Relaxed surfaces of Ba3SiO (Pnma)

Miller indices refer to the conventional cell with roughly a = 7.6 Å, b = 10.7 Å, c = 7.5 Å. A slab's termination, or an adsorbate's site, needn't be the most stable one. Unless it was free, the lattice is the bulk crystal's, which may come from another functional.

A (100) slab (24 Ba, 8 O and 8 Si atoms), relaxed in r2SCAN:
40
Lattice="7.5382 0 0 0 10.7487 0 0 0 30.5195" pbc="T T F"
Ba 6.111 5.468 8.189
Ba 6.111 10.655 8.189
Ba 3.302 8.062 9.391
O 4.025 5.491 9.594
O 4.025 10.632 9.594
Ba 3.905 2.687 9.691
Si 7.211 2.687 9.733
Si 7.381 8.062 9.881
Ba 1.585 0.272 11.057
Ba 1.585 5.102 11.057
Ba 5.351 5.727 11.841
Ba 5.351 10.396 11.841
Si 3.608 2.687 13.04
O 0.082 5.378 13.332
Ba 0.514 8.062 13.279
O 0.082 10.745 13.332
Ba 7.052 2.687 13.357
Si 3.786 8.062 13.637
Ba 2.162 0.398 14.932
Ba 2.162 4.976 14.932
Ba 5.931 5.772 15.588
Ba 5.931 10.351 15.588
Si 0.017 2.687 16.883
O 3.851 0.004 17.187
Ba 4.283 2.687 17.241
O 3.851 5.371 17.187
Ba 3.282 8.062 17.163
Si 7.378 8.062 17.479
Ba 1.582 0.352 18.678
Ba 1.582 5.022 18.678
Ba 5.354 5.647 19.462
Ba 5.354 10.476 19.462
Si 3.612 2.687 20.639
Ba 0.136 8.062 20.828
Si 3.442 8.062 20.786
O 0.256 0.116 20.925
O 0.256 5.258 20.925
Ba 7.071 2.687 21.128
Ba 2.342 0.094 22.33
Ba 2.342 5.28 22.33

A (001) slab (24 Ba, 8 O and 8 Si atoms), relaxed in r2SCAN with the first 16 atoms held:
40
Lattice="7.6309 0 0 0 10.7487 0 0 0 30.3327" pbc="T T F"
Ba 3.94 8.062 12.724
Si 0.25 2.687 13.205
O 3.815 0 13.282
O 3.815 5.374 13.282
Si 7.381 8.062 13.359
Ba 3.69 2.687 13.84
Ba 1.637 5.791 14.894
Ba 1.637 10.333 14.894
Ba 5.452 5.791 15.438
Ba 5.452 10.333 15.438
Ba 7.506 2.687 16.493
Si 3.566 8.062 16.974
O 0 0 17.051
Si 4.065 2.687 17.128
O 0 5.374 17.051
Ba 0.125 8.062 17.609
Ba 5.267 5.443 8.118
Ba 5.267 10.68 8.118
Ba 0.129 2.687 9.233
O 7.365 0.056 9.564
O 7.365 5.318 9.564
Si 3.994 8.062 9.573
Si 4.147 2.687 9.719
Ba 0.081 8.062 9.831
Ba 2.223 0.262 11.036
Ba 2.223 5.112 11.036
Ba 6.031 0.34 11.794
Ba 6.031 5.034 11.794
Ba 2.215 0.34 18.539
Ba 2.215 5.034 18.539
Ba 6.039 0.262 19.297
Ba 6.039 5.112 19.297
Ba 3.897 8.062 20.501
Si 0.332 2.687 20.614
O 3.55 0.056 20.769
O 3.55 5.318 20.769
Si 0.179 8.062 20.759
Ba 3.945 2.687 21.1
Ba 1.451 5.443 22.215
Ba 1.451 10.68 22.215

A (120) slab (36 Ba, 12 O and 12 Si atoms), relaxed in r2SCAN:
60
Lattice="7.5382 0 0 0 18.667 0 0 0 28.6136" pbc="T T F"
Ba 1.088 16.856 8.047
Ba 6.355 7.615 8.12
Ba 3.281 5.031 9.014
Ba 4.24 14.361 8.982
Ba 1.879 11.099 9.082
O 7.496 0.013 9.155
O 0.123 9.368 9.156
Si 7.496 13.936 9.152
Ba 5.838 1.905 9.347
Si 0.019 4.777 9.317
Ba 1.84 1.383 10.23
Ba 5.894 10.918 10.277
O 3.767 3.275 10.841
O 3.738 12.565 10.816
Si 3.42 17.124 10.77
Si 4.142 7.945 10.87
Ba 0.825 7.836 11.102
Ba 6.728 17.233 11.138
Ba 1.727 14.11 11.8
Ba 5.559 5.009 11.979
Ba 1.653 4.332 12.438
Ba 5.56 13.882 12.573
Ba 3.222 10.811 12.951
Si 0.027 1.483 13.148
Ba 4.323 1.653 13.137
Si 7.499 11.083 13.288
O 0.067 6.26 13.387
O 7.462 15.578 13.359
Ba 2.018 17.277 13.744
Ba 5.829 8.226 13.872
Ba 2.06 7.421 14.742
Ba 5.787 17.037 14.869
O 3.836 9.387 15.227
O 3.693 0.069 15.255
Si 3.73 4.564 15.325
Ba 0.554 13.994 15.477
Si 3.797 14.163 15.466
Ba 6.991 4.836 15.662
Ba 1.791 1.765 16.041
Ba 5.422 11.315 16.176
Ba 1.79 10.638 16.635
Ba 5.497 1.537 16.814
Ba 4.594 7.811 17.512
Ba 2.959 17.081 17.476
Si 0.372 7.702 17.744
O 7.508 3.082 17.798
O 7.536 12.372 17.773
Si 7.189 17.19 17.844
Ba 2.124 4.729 18.336
Ba 5.609 14.263 18.384
Si 3.788 10.87 19.297
Ba 2.069 13.742 19.267
Si 3.727 1.711 19.461
Ba 5.648 4.548 19.532
O 3.892 6.279 19.457
O 3.727 15.634 19.459
Ba 0.471 1.285 19.632
Ba 7.05 10.616 19.6
Ba 2.586 8.032 20.494
Ba 4.857 17.458 20.566

A (010) slab (12 Ba, 4 O and 4 Si atoms), relaxed in r2SCAN:
20
Lattice="7.5382 0 0 0 7.6309 0 0 0 26.5487" pbc="T T F"
Ba 7.135 3.894 7.849
Si 4.032 3.801 8.61
Ba 2.081 1.669 9.919
O 0.112 3.782 10.261
Ba 2.141 5.538 10.393
O 3.74 0.027 10.938
Ba 5.669 5.887 10.874
Ba 5.584 2.012 10.992
Ba 0.545 3.768 13.14
Si 3.871 3.949 13.179
Si 7.436 0.134 13.37
Ba 3.224 7.583 13.409
O 0.029 3.842 15.611
Ba 5.723 5.828 15.557
Ba 5.639 2.072 15.675
Ba 1.628 1.723 16.155
O 3.657 7.597 16.287
Ba 1.688 5.484 16.63
Si 7.275 7.617 17.939
Ba 4.172 0.078 18.7

A (100) slab (36 Ba, 12 O and 12 Si atoms), relaxed in r2SCAN with the first 24 atoms held:
60
Lattice="7.5382 0 0 0 10.7487 0 0 0 38.1504" pbc="T T F"
Ba 2.156 0.416 14.989
Ba 2.156 4.958 14.989
Ba 5.925 5.791 15.531
Ba 5.925 10.333 15.531
Si 0.077 2.687 16.918
Ba 3.211 8.062 17.042
O 3.769 0 17.167
O 3.769 5.374 17.167
Ba 4.327 2.687 17.292
Si 7.461 8.062 17.417
Ba 1.613 0.416 18.804
Ba 1.613 4.958 18.804
Ba 5.382 5.791 19.346
Ba 5.382 10.333 19.346
Si 3.692 2.687 20.733
Ba 0.558 8.062 20.858
O 0 0 20.983
O 0 5.374 20.983
Ba 6.98 2.687 21.108
Si 3.846 8.062 21.233
Ba 2.156 0.416 22.62
Ba 2.156 4.958 22.62
Ba 5.925 5.791 23.162
Ba 5.925 10.333 23.162
Ba 6.144 5.47 8.186
Ba 6.144 10.653 8.186
Ba 3.3 8.062 9.353
O 4.041 5.49 9.575
O 4.041 10.633 9.575
Ba 3.917 2.687 9.673
Si 7.229 2.687 9.741
Si 7.412 8.062 9.87
Ba 1.601 0.283 11.088
Ba 1.601 5.092 11.088
Ba 5.354 5.735 11.82
Ba 5.354 10.388 11.82
Si 3.614 2.687 13.031
Ba 7.043 2.687 13.35
O 0.057 5.385 13.347
Ba 0.541 8.062 13.263
O 0.057 10.738 13.347
Si 3.804 8.062 13.631
Si 0.035 2.687 24.52
O 3.826 0.011 24.803
O 3.826 5.364 24.803
Ba 3.274 8.062 24.8
Ba 4.311 2.687 24.888
Si 7.383 8.062 25.12
Ba 1.585 0.361 26.33
Ba 1.585 5.013 26.33
Ba 5.37 5.657 27.062
Ba 5.37 10.466 27.062
Si 3.643 2.687 28.281
Si 3.46 8.062 28.409
Ba 0.148 8.062 28.478
O 0.271 0.116 28.575
O 0.271 5.258 28.575
Ba 7.069 2.687 28.798
Ba 2.375 0.096 29.965
Ba 2.375 5.279 29.965
